Zr2SiP3 (P-4m2)

This crystal was built from Hf2SiP3 (P-4m2; itself a constructed crystal) by replacing Hf by Zr.

PBEsol: plane-wave DFT (our DFT code), gave the structure
MACE-MPA-0: machine-learned potential, relaxed for itself

Computing times, on virtual CPUs of a shared AMD EPYC server
Method | k-points | One run
PBEsol (our DFT code) | 10×10×4 | 25 s on 1 CPU
r2SCAN (our DFT code) | 10×10×4 | 38 s on 1 CPU
TM (VASP) | 10×10×4 | not given
HSE06 (our DFT code) | 8×8×3 | 48 s on 2 CPUs
MACE-MPA-0 | n/a | under 1 s on 1 CPU
One run is the wall time to compute the 6-atom cell from scratch, at fixed geometry with those k-points, plus any analysis of its bands, orbitals and charges, which differs between methods.

PBEsol: This metal's shear constants change too much with the k-mesh or smearing to give. The formation energy's elemental references include orthorhombic P. The plasma energy is the unscreened one, from the bands' slopes on the Fermi surface, which was sampled on a fine grid of its own, and not on the k-mesh. It is not the plasmon's energy, which is shifted by transitions between bands. Among metals that have been measured, Drude fits to optical data mostly come within 10% of such values for simple and noble metals. They are up to about 40% lower for transition metals and their compounds, and lower still for strongly correlated ones. The mean over directions is a root mean square, and can be far from the value in any one direction: here the values in the basal plane and along c differ by a factor of up to 2.6. The product ρλ of resistivity and mean free path follows from the Fermi surface alone, which was sampled on a fine grid of its own, and not on the k-mesh. It assumes one mean free path λ for all electrons, and gives neither ρ nor λ by itself. The smaller it is, the less resistivity a thin film's or wire's surfaces add. As a guide to real films it is rough: among metals that have been measured, fits to resistivity against thickness match it for some, and are larger for most, at times tenfold. The mean over directions is a harmonic one, and can be far from the value in any one direction: here the values in the basal plane and along c differ by a factor of up to 5.2.

The crystal is tetragonal (P-4m2). Its primitive cell in extended XYZ format, in Å:
6
Lattice="3.4945 0 0 0 3.4945 0 0 0 8.0276" pbc="T T T"
Si 0 0 0
P 1.747 1.747 0
P 0 1.747 4.895
P 1.747 0 3.133
Zr 0 1.747 2.151
Zr 1.747 0 5.877

Property | PBEsol | MACE-MPA-0
Formation energy (eV/atom) | −1.030 | −0.911
Volume per atom (Å³) | 16.34 | 16.54
Drude plasma energy (mean over directions), in eV | 3.98 | n/a
Resistivity times mean free path, ρλ (mean over directions), in 10⁻¹⁶ Ω m² | 20.9 | n/a

It has no band gap in PBEsol, and the states at the Fermi level are mainly P p and Zr d. It has none in HSE06 either.

At 0 K, PBEsol finds an imaginary vibration in a supercell of 192 atoms, which may only come from too few k-points.